Relaxed point defects in Sc2Si2O7 (P43212)

Each is one defect in a periodic cell, named by the atoms that it adds and removes. Nearby atoms may have rearranged, and its site needn't be the most stable one. Unless it was free, the lattice is the bulk crystal's, which may come from another functional.

One interstitial F atom (FO56Sc16Si16, charge -1), loosely relaxed in r2SCAN:
89
Lattice="6.3649 6.3649 0 -6.3649 6.3649 0 0 0 11.6231" pbc="T T T"
O 1.098 1.169 0.025
O -2.594 7.519 0.637
O 4.169 7.52 0.556
O -1.042 3.568 0.843
O -1.143 10.02 0.972
Si -2.21 2.539 1.39
O -3.417 3.622 1.419
Sc 4.1 5.521 1.36
Sc -2.292 5.551 1.365
O -0.232 5.943 1.397
Si 1.026 6.974 1.443
Si -2.302 8.914 1.425
O 2.876 3.646 1.458
Si -5.42 6.996 1.547
Sc 0.888 3.997 1.573
Sc 0.887 10.373 1.586
O -0.243 12.266 1.552
O -4.255 5.953 2.105
O 2.136 5.968 2.143
O 0.896 8.361 2.283
O 0.891 2.004 2.408
O -1.986 2.014 2.919
O -2.018 8.366 2.929
O -2.019 5.487 3.428
O 4.337 5.468 3.462
O 0.332 4.203 3.751
O 0.353 10.563 3.754
Sc -4.002 5.447 4.268
Si -0.659 5.401 4.304
Sc 2.359 5.443 4.26
O -5.912 6.582 4.336
O 0.436 6.588 4.312
Si -0.647 11.759 4.302
O 2.706 3.407 4.422
Si -2.555 8.586 4.446
Sc 0.81 8.609 4.436
Si 3.819 8.587 4.433
O 2.73 9.783 4.387
Sc 0.798 2.251 4.494
O -3.554 7.392 4.993
O 2.798 7.403 4.959
O -1.179 2.268 5.304
O -1.163 8.657 5.26
O -1.232 5.167 5.808
O 5.184 5.186 5.824
O -4.076 5.203 6.353
O 2.306 5.187 6.357
O 1.037 9.204 6.589
O 1.018 2.815 6.659
Si 2.225 3.805 7.198
O 0.226 6.792 7.2
Sc -4.092 7.167 7.203
Sc 2.242 7.18 7.171
O -2.958 9.066 7.201
O 3.404 9.098 7.22
Si 2.212 10.187 7.197
O 0.24 0.441 7.324
Si -0.966 5.716 7.331
Si 5.391 5.733 7.347
Sc -0.9 8.738 7.345
Sc -0.936 2.345 7.409
O -2.144 6.718 7.907
O 4.218 6.76 7.877
O -0.896 4.332 8.178
O -0.957 10.724 8.187
O 2.013 4.316 8.728
O -4.361 4.364 8.726
O 2.01 7.222 9.198
O -0.102 8.604 9.217
O -4.346 7.233 9.297
O -0.363 2.13 9.551
O -0.425 6.14 10.024
Si 0.612 0.924 10.116
O 5.904 6.078 10.124
Sc 3.897 7.235 10.109
Si 0.639 7.393 10.145
O -2.727 2.929 10.219
Si -3.815 4.119 10.244
Si 2.56 4.099 10.246
Sc -2.333 7.256 10.151
O -2.685 9.28 10.202
Sc -0.775 4.105 10.264
Sc -0.764 10.361 10.251
O -2.803 5.307 10.797
O 3.551 5.279 10.81
O 1.176 4.018 11.092
O 1.183 10.387 11.119
F -0.503 8.15 11.336
O 1.581 7.248 11.544

One interstitial F atom (FO56Sc16Si16, charge +1), loosely relaxed in r2SCAN:
89
Lattice="6.3649 6.3649 0 -6.3649 6.3649 0 0 0 11.6231" pbc="T T T"
O 1.17 1.23 0.038
O 1.208 7.52 0.055
O -2.266 7.542 0.538
O 4.055 7.515 0.53
O -1.053 9.924 0.807
O -1.041 3.537 0.857
Si -2.241 2.534 1.39
O -3.425 3.641 1.414
Sc 4.111 5.549 1.389
Sc -2.26 5.577 1.372
Si -2.222 8.914 1.414
O 2.949 3.658 1.506
Si -5.408 7.019 1.549
O -0.226 12.277 1.505
Sc 0.892 4.003 1.641
O -0.241 5.92 1.564
Si 0.957 7.006 1.578
Sc 0.91 10.36 1.59
O -4.213 6.016 2.092
O 2.154 6.015 2.13
O 0.887 2.019 2.42
O 0.878 8.396 2.408
O 4.346 8.347 2.908
O -1.991 8.373 2.94
O 4.359 5.483 3.443
O -2.013 5.474 3.46
O 0.385 4.224 3.768
O 0.364 10.586 3.759
Sc -3.985 5.445 4.243
Si -0.631 5.412 4.306
Sc 2.39 5.46 4.267
O -5.893 6.598 4.338
O 0.458 6.609 4.347
Si -0.635 11.782 4.304
Si 3.827 8.586 4.432
O 2.728 9.776 4.409
Sc 0.812 2.263 4.494
O 2.753 3.426 4.502
Si -2.525 8.592 4.463
Sc 0.819 8.635 4.485
O -3.523 7.399 5.036
O 2.831 7.398 5.007
O -1.164 2.298 5.289
O -1.163 8.681 5.342
O -1.154 5.157 5.827
O 5.15 5.217 5.813
O -4.116 5.168 6.33
O 2.264 5.242 6.406
O 1.027 2.848 6.634
O 1.099 9.142 6.682
Si 2.083 3.901 7.24
Sc -4.126 7.059 7.162
Sc 2.275 7.218 7.183
Si 2.249 10.185 7.222
O 0.223 0.524 7.272
Si -0.952 5.714 7.339
Si 5.431 5.762 7.319
O 0.224 6.833 7.348
O -3.014 9.114 7.335
O 3.448 9.105 7.27
Sc -0.912 2.395 7.385
Sc -0.806 8.738 7.406
O -2.194 6.64 7.863
O 4.223 6.719 7.915
O -0.831 4.352 8.209
O -0.673 10.784 8.16
O -2.414 9.068 8.635
O -4.323 4.395 8.731
O 1.934 4.301 8.794
O -4.356 7.244 9.256
O 2.016 7.223 9.293
O -0.33 2.209 9.584
O -0.322 8.58 9.686
Sc -2.359 7.274 10.013
Si 0.658 1.014 10.136
O -0.484 6.183 10.113
O 5.921 6.198 10.149
Sc 4.012 7.299 10.076
O -2.729 2.952 10.233
Si 0.647 7.342 10.168
Sc -0.664 10.569 10.25
Sc -0.848 4.145 10.315
Si -3.794 4.165 10.253
Si 2.407 4.265 10.328
O 3.647 5.223 10.716
F -3.283 9.197 10.716
O -2.773 5.343 10.783
O 1.203 10.514 11.119
O 1.082 4.322 11.199

One interstitial F atom (FO56Sc16Si16, charge +3, atomic moments summing to 1.7 μB), loosely relaxed in r2SCAN:
89
Lattice="6.3649 6.3649 0 -6.3649 6.3649 0 0 0 11.6231" pbc="T T T"
O 1.217 7.561 0.002
O -4.423 7.596 0.178
O 4.111 7.542 0.487
F -2.075 7.625 0.587
O -0.987 3.565 0.871
O -0.967 9.952 0.875
Sc 4.132 5.615 1.319
Si -2.157 2.515 1.382
O 2.986 3.663 1.424
Sc -2.208 5.431 1.395
O -3.343 3.62 1.451
O -0.21 5.929 1.487
Si 0.994 7.021 1.522
Si -2.144 9.035 1.487
O -0.168 12.326 1.518
Sc 0.958 4.046 1.583
Sc 0.999 10.345 1.563
O 2.181 6.011 2.073
O -4.153 5.94 2.271
O 0.994 2.063 2.426
Si -5.521 6.835 2.385
O 0.912 8.39 2.388
O -1.997 8.309 2.905
O 4.436 8.27 2.88
O -1.909 5.436 3.448
O 4.383 5.372 3.421
O 0.458 4.248 3.769
O 0.464 10.576 3.782
O -5.954 6.637 4.018
Sc -3.78 5.324 4.31
Si -0.552 5.423 4.322
Sc 2.424 5.442 4.265
Si -0.616 11.695 4.259
O 2.787 3.41 4.436
O 0.525 6.613 4.355
Si 3.908 8.511 4.405
Si -2.502 8.571 4.441
O 2.83 9.713 4.399
Sc 0.893 2.401 4.534
Sc 0.878 8.621 4.483
O -3.526 7.377 4.967
O 2.911 7.351 4.998
O -1.084 2.252 5.264
O -1.119 8.664 5.265
O -1.141 5.158 5.823
O -1.006 11.681 5.811
O -4.067 5.223 6.354
O 2.337 5.177 6.363
O 1.055 9.225 6.648
O 1.084 2.776 6.671
Sc -3.942 7.202 7.084
Sc 2.304 7.179 7.144
Si 2.275 3.807 7.224
O -2.892 9.077 7.202
O 3.415 9.144 7.237
Si 2.217 10.226 7.24
Sc -0.974 2.554 7.315
Si -0.882 5.753 7.321
O 0.289 6.849 7.282
Si 5.37 5.694 7.369
Sc -0.854 8.745 7.355
O 0.308 0.356 7.604
O -2.084 6.745 7.866
O 4.236 6.752 7.853
O -0.834 4.407 8.202
O -0.933 10.685 8.192
O 2.061 4.315 8.75
O -4.344 4.428 8.755
Si 0.495 0.789 9.25
O -4.277 7.322 9.189
O 2.048 7.271 9.24
O -0.417 2.142 9.324
O -0.344 8.504 9.545
Sc -2.303 7.275 9.937
Sc 3.983 7.325 10.047
O -0.43 6.138 10.139
O 5.963 6.12 10.068
Si 0.678 7.329 10.107
O -2.66 3.029 10.237
Sc -0.723 4.088 10.266
Si 2.603 4.119 10.27
Si -3.78 4.201 10.276
O -2.681 9.267 10.316
Sc -0.764 10.449 10.297
O 3.61 5.323 10.789
O -2.824 5.432 10.866
O 1.215 4.058 11.118
O 1.209 10.43 11.123
O 0.795 1.477 11.449

One interstitial F atom (FO56Sc16Si16, atomic moments summing to 0.9 μB), loosely relaxed in r2SCAN:
89
Lattice="6.3649 6.3649 0 -6.3649 6.3649 0 0 0 11.6231" pbc="T T T"
O -5.208 7.504 0.029
O 1.19 7.556 0.054
O 4.051 7.486 0.54
O -2.361 7.525 0.565
O -1.024 3.503 0.845
O -1.037 9.873 0.826
Si -2.227 2.507 1.394
O -3.409 3.615 1.434
O 2.931 3.643 1.445
Sc -2.289 5.548 1.404
Sc 4.097 5.508 1.359
Si -2.24 8.902 1.416
O -0.277 5.936 1.545
O -0.251 12.255 1.527
Sc 0.892 4.018 1.622
Si -5.427 6.991 1.558
Si 0.939 7.006 1.567
Sc 0.91 10.338 1.61
O -4.237 5.984 2.106
O 2.123 5.986 2.098
O 0.884 2.017 2.39
O 0.882 8.377 2.427
O 4.351 8.339 2.92
O -2.008 8.385 2.941
O 4.326 5.47 3.418
O -2.034 5.481 3.481
O 0.343 4.224 3.748
O 0.341 10.587 3.764
Si -0.652 5.41 4.328
Sc -4.021 5.453 4.273
Sc 2.37 5.471 4.281
O -5.928 6.612 4.288
Si -0.663 11.793 4.273
O 2.713 3.44 4.429
O 0.446 6.598 4.356
Si 3.804 8.6 4.435
O 2.709 9.789 4.398
Sc 0.791 2.274 4.487
Si -2.551 8.614 4.469
Sc 0.779 8.639 4.525
O -3.57 7.415 4.984
O 2.81 7.415 5.011
O -1.189 2.321 5.292
O -1.179 8.676 5.325
O 5.126 5.265 5.782
O -1.164 5.165 5.853
O -4.123 5.212 6.346
O 2.292 5.246 6.384
O 0.999 2.892 6.619
O 1.045 9.189 6.659
Sc -4.093 7.198 7.135
O 0.229 0.562 7.227
Si 2.216 3.838 7.175
Sc 2.259 7.213 7.192
O -2.971 9.109 7.16
Si 2.202 10.217 7.228
Si 5.426 5.812 7.282
O 0.223 6.849 7.35
O 3.405 9.132 7.266
Sc -0.924 2.435 7.383
Si -0.968 5.755 7.361
Sc -0.919 8.784 7.481
O -2.202 6.7 7.87
O 4.243 6.798 7.878
O -0.762 10.825 8.127
O -0.878 4.397 8.25
O 2 4.268 8.732
O -4.322 4.428 8.751
O -4.407 7.184 9.223
O 2.105 6.909 9.34
O 0.384 8.751 9.414
O -1.637 8.89 9.503
O -0.316 2.244 9.609
Si 0.63 1.007 10.123
O 5.888 6.199 10.115
O -0.549 6.351 10.09
Sc -2.531 7.197 10.109
Sc 4.03 7.237 10.073
Si 0.744 7.316 10.132
O -2.775 2.878 10.207
Sc -0.602 10.525 10.213
Si -3.807 4.112 10.262
Sc -0.854 4.197 10.313
Si 2.376 4.294 10.28
F 2.733 2.754 10.609
O 3.688 5.124 10.736
O -2.737 5.244 10.826
O 1.054 4.495 11.161
O 1.232 10.579 11.18

One interstitial F atom (FO56Sc16Si16, charge +2, atomic moments summing to 0.9 μB), loosely relaxed in r2SCAN:
89
Lattice="6.3649 6.3649 0 -6.3649 6.3649 0 0 0 11.6231" pbc="T T T"
O 1.22 7.582 0.006
O -4.755 7.137 0.34
O 4.114 7.522 0.502
F -2.227 7.596 0.597
O -1.007 3.572 0.884
O -0.967 9.877 0.853
Sc 4.132 5.61 1.342
Si -2.166 2.503 1.383
O -3.365 3.591 1.432
O 2.991 3.677 1.433
Sc -2.212 5.404 1.398
O -0.226 5.952 1.467
Si 0.989 7.026 1.522
Si -2.169 9.013 1.488
O -0.189 12.242 1.534
Sc 0.95 4.046 1.559
Sc 0.983 10.327 1.572
O 2.172 6.014 2.074
Si -5.404 6.889 2.063
O -4.11 5.884 2.252
O 0.989 2.109 2.384
O 0.91 8.383 2.405
O -2 8.305 2.913
O 4.423 8.284 2.888
O -1.916 5.434 3.455
O 4.395 5.412 3.457
O 0.456 4.248 3.764
O 0.462 10.584 3.785
O -5.864 6.664 3.907
Si -0.555 11.788 4.229
Sc -3.828 5.365 4.301
Si -0.558 5.415 4.325
Sc 2.423 5.447 4.263
O 2.785 3.41 4.42
O 0.512 6.613 4.361
Si 3.903 8.53 4.414
O 2.833 9.741 4.409
Sc 0.885 2.351 4.482
Si -2.497 8.58 4.455
Sc 0.883 8.634 4.495
O -3.502 7.381 4.986
O 2.888 7.374 4.992
O -1.078 2.234 5.26
O -1.111 8.69 5.274
O -1.129 5.151 5.832
O -0.879 11.801 5.81
O -4.078 5.234 6.362
O 2.364 5.188 6.356
O 1.089 2.8 6.654
O 1.072 9.217 6.659
Sc -3.979 7.204 7.118
Sc 2.322 7.188 7.143
Si 2.284 3.814 7.209
O -2.888 9.083 7.204
O 3.439 9.153 7.223
Si 2.234 10.229 7.234
Sc -0.939 2.529 7.325
Si -0.881 5.755 7.328
O 0.297 6.845 7.28
Si 5.457 5.758 7.39
Sc -0.848 8.756 7.362
O 0.345 0.434 7.712
O 4.256 6.766 7.841
O -2.078 6.757 7.867
O -0.842 4.411 8.213
O -0.902 10.71 8.166
O 2.065 4.312 8.74
O -4.326 4.414 8.754
O -4.228 7.317 9.227
O 2.056 7.259 9.239
O -0.451 2.19 9.346
Si 0.546 0.894 9.51
O -0.325 8.52 9.54
Sc -2.297 7.266 9.957
Sc 3.996 7.304 10.047
O 5.906 6.119 10.071
O -0.415 6.153 10.142
Si 0.69 7.34 10.106
O -2.691 2.986 10.255
Sc -0.767 4.105 10.281
Si 2.595 4.111 10.265
Si -3.782 4.181 10.278
O -2.68 9.267 10.31
Sc -0.769 10.462 10.287
O 3.596 5.311 10.8
O -2.759 5.372 10.833
O 1.204 4.055 11.107
O 1.203 10.46 11.122
O 0.704 1.465 11.282
